Relaxed point defects in LaMg8Al4 (I4/mmm)

Each is one defect in a periodic cell, named by the atoms that it adds and removes. Nearby atoms may have rearranged, and its site needn't be the most stable one. Unless it was free, the lattice is the bulk crystal's, which may come from another functional.

One La vacancy (Al16La3Mg32), relaxed in r2SCAN:
51
Lattice="0 0 11.4204 -9.9145 0 -5.7102 0 -9.9145 5.7102" pbc="T T T"
Al -7.842 0 -2.813
Mg -7.426 -2.488 -1.418
Al -7.041 -4.986 0
Al -4.929 -2.874 0
Mg -6.364 0 0
Mg -3.377 0 0
Mg -7.429 -7.429 1.449
Mg -7.426 -2.488 1.418
Mg -2.485 -2.485 1.449
Al -7.842 0 2.813
Mg -4.957 -8.454 2.855
Mg -8.454 -4.957 2.855
La -4.957 -4.957 2.855
Mg -1.46 -4.957 2.855
Al 0 -2.072 2.897
Mg -4.957 -1.46 2.855
Al -2.072 0 2.897
Mg -7.426 -7.426 4.292
Mg -2.485 -7.429 4.261
Mg -7.429 -2.485 4.261
Mg -2.488 -2.488 4.292
Al -4.929 -7.041 5.71
Mg 0 -6.537 5.71
Al -2.874 -4.986 5.71
Al -7.041 -4.929 5.71
Mg 0 -3.551 5.71
Al -4.986 -2.874 5.71
Mg -6.537 0 5.71
Mg -3.551 0 5.71
La 0 0 5.71
Mg -7.426 -7.426 7.128
Mg -2.488 -2.488 7.128
Mg -2.485 -7.429 7.159
Mg -7.429 -2.485 7.159
Al 0 -2.072 8.523
Al -2.072 0 8.523
Mg -4.957 -8.454 8.565
Al 0 -7.842 8.607
Mg -8.454 -4.957 8.565
La -4.957 -4.957 8.565
Mg -1.46 -4.957 8.565
Mg -4.957 -1.46 8.565
Mg -7.429 -7.429 9.971
Mg -2.488 -7.426 10.003
Mg -2.485 -2.485 9.971
Al -4.986 -7.041 11.42
Mg 0 -6.364 11.42
Al -2.874 -4.929 11.42
Mg 0 -3.377 11.42
Mg -2.488 -7.426 12.838
Al 0 -7.842 14.233

One Mg vacancy (Al16La4Mg31), relaxed in r2SCAN:
51
Lattice="0 0 11.4204 -9.9145 0 -5.7102 0 -9.9145 5.7102" pbc="T T T"
Mg -7.436 -2.479 -1.428
Mg -9.908 -3.523 0.015
Al -4.954 -2.876 -0.006
Mg -3.524 -0.004 -0.013
Mg -9.872 -6.466 0.109
Al -6.986 -4.969 0.067
Mg -7.425 -2.454 1.428
Mg -2.479 -2.479 1.428
Mg -4.999 -8.406 2.746
Mg -8.406 -4.999 2.746
Al -7.886 -9.903 2.789
Al -9.903 -7.886 2.789
Mg -1.433 -4.954 2.868
La -4.898 -4.898 2.866
Al -9.91 -2.069 2.854
Al -0.004 -2.082 2.861
Mg -4.954 -1.433 2.868
Al -2.082 -0.004 2.861
Mg -7.433 -7.433 4.149
Mg -2.479 -7.436 4.283
Mg -7.436 -2.479 4.283
Mg -2.478 -2.478 4.288
Mg -6.442 -9.884 5.661
Al -4.977 -7.035 5.674
Mg -9.884 -6.442 5.661
Al -7.035 -4.977 5.674
Al -2.888 -4.962 5.712
Al -4.962 -2.888 5.712
La -0.009 -0.009 5.717
Mg -7.436 -7.436 7.138
Mg -2.503 -7.447 7.137
Mg -7.447 -2.503 7.137
Mg -2.479 -2.479 7.138
Al -7.837 -9.895 8.602
Mg -4.987 -8.43 8.614
Al -9.895 -7.837 8.602
Mg -8.43 -4.987 8.614
Mg -1.434 -4.964 8.55
La -4.948 -4.948 8.558
Mg -4.964 -1.434 8.55
Mg -2.479 -7.436 9.993
Mg -2.479 -2.479 9.988
Mg -7.438 -7.438 10.126
Mg -3.523 -9.908 11.435
Al -2.876 -4.954 11.414
Mg -0.004 -3.524 11.407
La -0.059 -0.059 11.41
Mg -6.466 -9.872 11.529
Al -4.969 -6.986 11.487
Mg -2.454 -7.425 12.849
Al -2.069 -9.91 14.274

One Al vacancy (Al15La4Mg32), relaxed in r2SCAN:
51
Lattice="0 0 11.4204 -9.9145 0 -5.7102 0 -9.9145 5.7102" pbc="T T T"
Al -7.801 0 -2.855
Al -9.91 -2.047 -2.846
Mg -7.427 -2.594 -1.417
La -9.91 -9.894 0
Al -4.921 -2.794 0
La -9.91 -0.02 0
Mg -6.432 -0.031 0
Mg -3.508 -0.012 0
Mg -7.427 -7.32 1.417
Mg -7.427 -2.594 1.417
Mg -2.459 -2.48 1.429
Mg -4.96 -8.455 2.828
Al -9.91 -7.868 2.846
Al -9.91 -2.047 2.846
Mg -4.96 -1.459 2.828
La -4.93 -4.957 2.903
Mg -1.484 -4.957 2.865
Al -7.801 0 2.855
Al -2.055 0 2.855
Mg -8.504 -4.957 3.008
Mg -7.421 -7.452 4.278
Mg -2.494 -7.447 4.281
Mg -7.421 -2.462 4.278
Mg -2.494 -2.467 4.281
Al -4.955 -7.034 5.71
Mg -9.907 -6.418 5.71
Mg -0.05 -6.417 5.71
Al -6.999 -4.957 5.71
Al -2.913 -4.957 5.71
Mg -9.907 -3.496 5.71
Mg -0.05 -3.498 5.71
Al -4.955 -2.881 5.71
Mg -7.421 -7.452 7.143
Mg -2.494 -7.447 7.14
Mg -7.421 -2.462 7.143
Mg -2.494 -2.467 7.14
Mg -8.504 -4.957 8.412
La -4.93 -4.957 8.518
Mg -4.96 -8.455 8.593
Al -9.91 -7.868 8.574
Mg -1.484 -4.957 8.556
Mg -4.96 -1.459 8.593
Al -2.055 0 8.565
Mg -2.459 -7.434 9.991
Mg -7.427 -7.32 10.004
Mg -2.459 -2.48 9.991
Mg -6.432 -9.883 11.42
Mg -3.508 -9.902 11.42
Al -4.921 -7.12 11.42
Al -2.952 -4.957 11.42
Mg -2.459 -7.434 12.85
